Relaxed surfaces of TaMn2Pd9 (I4/mmm)

Miller indices refer to the conventional cell with roughly a = 3.9 Å, c = 23.7 Å. A slab's termination, or an adsorbate's site, needn't be the most stable one. Unless it was free, the lattice is the bulk crystal's, which may come from another functional.

A (001) slab (2 Mn, 9 Pd and 1 Ta atoms, net moment 0.5 μB), relaxed in r2SCAN with the first 4 atoms held:
12
Lattice="3.937 0 0 0 3.937 0 0 0 24.5596" pbc="T T F"
Mn 0 0 11.326
Pd 1.969 1.969 11.315
Pd 1.969 0 13.314
Pd 0 1.969 13.314
Pd 0 0 7.438
Mn 1.969 1.969 7.558
Pd 1.969 0 9.375
Pd 0 1.969 9.375
Pd 0 0 15.224
Ta 1.969 1.969 15.214
Pd 1.969 0 17.066
Pd 0 1.969 17.066

A (116) slab (10 Mn, 45 Pd and 5 Ta atoms), relaxed in r2SCAN:
60
Lattice="5.5678 0 0 0 14.3331 0 0 0 24.0009" pbc="T T F"
Pd 2.784 14.323 7.409
Pd 1.384 2.337 7.468
Pd 4.184 2.337 7.468
Pd 2.784 4.742 7.498
Pd 1.404 7.18 7.509
Pd 4.164 7.18 7.509
Pd 2.784 9.571 7.48
Pd 1.389 12.028 7.453
Pd 4.178 12.028 7.453
Mn 0 4.808 7.565
Mn 0 9.525 7.587
Ta 0 0.1 7.703
Ta 2.784 12.705 9.638
Pd 0 3.152 9.722
Mn 2.784 3.173 9.739
Pd 1.398 5.537 9.741
Pd 4.169 5.537 9.741
Pd 0 7.916 9.741
Mn 2.784 7.936 9.733
Pd 0 12.696 9.711
Pd 1.405 0.725 9.755
Pd 4.163 0.725 9.755
Pd 1.4 10.363 9.766
Pd 4.168 10.363 9.766
Mn 0 1.531 12.022
Pd 2.784 1.554 12.018
Pd 1.384 3.922 12
Pd 4.184 3.922 12
Mn 0 6.313 11.979
Pd 2.784 6.291 11.983
Pd 1.397 8.75 12.036
Pd 4.171 8.75 12.036
Ta 0 11.089 12.001
Pd 2.784 11.089 12
Pd 1.397 13.428 11.965
Pd 4.171 13.428 11.965
Pd 1.405 7.119 14.246
Pd 4.163 7.119 14.246
Pd 1.4 11.815 14.235
Pd 4.168 11.815 14.235
Pd 1.398 2.308 14.26
Pd 4.169 2.308 14.26
Pd 0 4.692 14.278
Mn 2.784 4.671 14.261
Pd 0 9.482 14.29
Mn 2.784 14.242 14.268
Pd 0 14.262 14.26
Ta 2.784 9.473 14.364
Ta 0 7.743 16.298
Mn 0 3.036 16.436
Mn 0 12.653 16.414
Pd 1.404 0.665 16.491
Pd 4.164 0.665 16.491
Pd 2.784 3.102 16.504
Pd 1.384 5.507 16.532
Pd 4.184 5.507 16.532
Pd 1.389 10.15 16.548
Pd 4.179 10.15 16.548
Pd 2.784 12.606 16.521
Pd 2.784 7.855 16.591

A (118) slab (12 Mn, 54 Pd and 6 Ta atoms, net moment 0.3 μB), relaxed in r2SCAN with the first 28 atoms held:
72
Lattice="5.5678 0 0 2.7839 16.1148 0 0 0 26.6057" pbc="T T F"
Mn 2.784 10.183 11.106
Pd 5.568 10.176 11.099
Pd 4.176 12.583 11.475
Pd 6.96 12.583 11.475
Ta 2.784 14.916 11.78
Pd 5.568 14.916 11.78
Pd 1.392 1.135 12.085
Pd 4.176 1.135 12.085
Pd 2.784 3.542 12.46
Mn 5.568 3.534 12.453
Pd 1.392 5.897 12.786
Pd 4.176 5.897 12.786
Pd 2.784 8.252 13.112
Mn 5.568 8.26 13.119
Pd 4.176 10.659 13.487
Pd 6.96 10.659 13.487
Pd 2.784 12.992 13.792
Ta 5.568 12.992 13.792
Pd 4.176 15.326 14.097
Pd 6.96 15.326 14.097
Mn 2.784 1.611 14.465
Pd 5.568 1.618 14.472
Pd 1.392 3.973 14.798
Pd 4.176 3.973 14.798
Mn 2.784 6.336 15.131
Pd 5.568 6.328 15.124
Pd 4.176 8.735 15.499
Pd 6.96 8.735 15.499
Pd 1.376 0.487 7.461
Pd 4.192 0.487 7.461
Pd 2.784 2.722 7.691
Ta 5.568 2.743 8.017
Pd 1.379 5.005 8.083
Pd 4.188 5.005 8.083
Pd 2.784 7.359 8.448
Mn 5.568 7.414 8.521
Pd 4.168 9.742 8.79
Pd 6.968 9.742 8.79
Pd 2.784 12.084 9.105
Mn 5.568 12.068 9.192
Pd 4.167 14.508 9.435
Pd 6.968 14.508 9.435
Ta 2.784 0.739 9.696
Pd 5.568 0.697 9.775
Pd 1.406 3.06 10.121
Pd 4.162 3.06 10.121
Mn 2.784 5.484 10.443
Pd 5.568 5.463 10.429
Pd 1.398 7.818 10.786
Pd 4.17 7.818 10.786
Pd 5.568 11.072 15.83
Ta 2.784 11.042 15.904
Pd 4.168 13.389 16.106
Pd 6.967 13.389 16.106
Mn 2.784 15.79 16.481
Pd 5.568 15.823 16.471
Pd 1.386 2.074 16.773
Pd 4.182 2.074 16.773
Pd 2.784 4.446 17.225
Mn 5.568 4.409 17.157
Pd 1.383 6.819 17.501
Pd 4.185 6.819 17.501
Ta 5.568 9.085 17.616
Pd 2.784 9.135 17.903
Pd 4.178 11.416 18.163
Pd 6.958 11.416 18.163
Mn 5.568 13.909 18.379
Pd 2.784 13.839 18.483
Pd 1.374 0.088 18.776
Pd 4.194 0.088 18.776
Mn 2.784 2.359 18.954
Pd 5.568 2.503 19.057

A (114) slab (10 Mn, 45 Pd and 5 Ta atoms, net moment 0.1 μB), relaxed in r2SCAN with the first 24 atoms held:
60
Lattice="5.5678 0 0 2.7839 12.9107 0 0 0 27.0649" pbc="T T F"
Pd 4.176 11.621 11.205
Pd 6.96 11.621 11.205
Pd 2.784 9.309 11.642
Ta 5.568 9.309 11.642
Pd 4.176 6.997 12.08
Pd 6.96 6.997 12.08
Pd 2.784 4.593 12.473
Mn 5.568 4.602 12.478
Pd 1.392 2.253 12.898
Pd 4.176 2.253 12.898
Mn 2.784 12.815 13.318
Pd 5.568 12.825 13.323
Pd 4.176 10.421 13.716
Pd 6.96 10.421 13.716
Ta 2.784 8.108 14.154
Pd 5.568 8.108 14.154
Pd 1.392 5.796 14.591
Pd 4.176 5.796 14.591
Mn 2.784 3.401 14.99
Pd 5.568 3.392 14.985
Pd 1.392 1.053 15.41
Pd 4.176 1.053 15.41
Pd 2.784 11.624 15.834
Mn 5.568 11.615 15.83
Pd 2.784 6.921 7.573
Mn 5.568 6.911 7.653
Pd 1.394 4.606 7.907
Pd 4.173 4.606 7.907
Pd 2.784 2.245 8.339
Mn 5.568 2.32 8.383
Pd 4.166 12.798 8.695
Pd 6.969 12.798 8.695
Pd 5.568 10.49 9.06
Ta 2.784 10.616 9.295
Pd 4.158 8.263 9.525
Pd 6.977 8.263 9.525
Mn 2.784 5.798 9.965
Pd 5.568 5.795 9.985
Pd 1.396 3.448 10.407
Pd 4.172 3.448 10.407
Mn 2.784 1.113 10.806
Pd 5.568 1.095 10.782
Pd 4.184 9.21 16.223
Pd 6.952 9.21 16.223
Pd 2.784 6.923 16.68
Ta 5.568 6.925 16.759
Pd 1.379 4.576 17.051
Pd 4.189 4.576 17.051
Mn 5.568 2.153 17.484
Pd 2.784 2.168 17.566
Pd 4.18 12.724 17.905
Pd 6.956 12.724 17.905
Mn 2.784 10.414 18.229
Pd 5.568 10.39 18.337
Pd 4.173 7.989 18.786
Pd 6.963 7.989 18.786
Ta 2.784 5.585 18.946
Pd 5.568 5.75 19.23
Pd 1.413 3.467 19.562
Pd 4.155 3.467 19.562
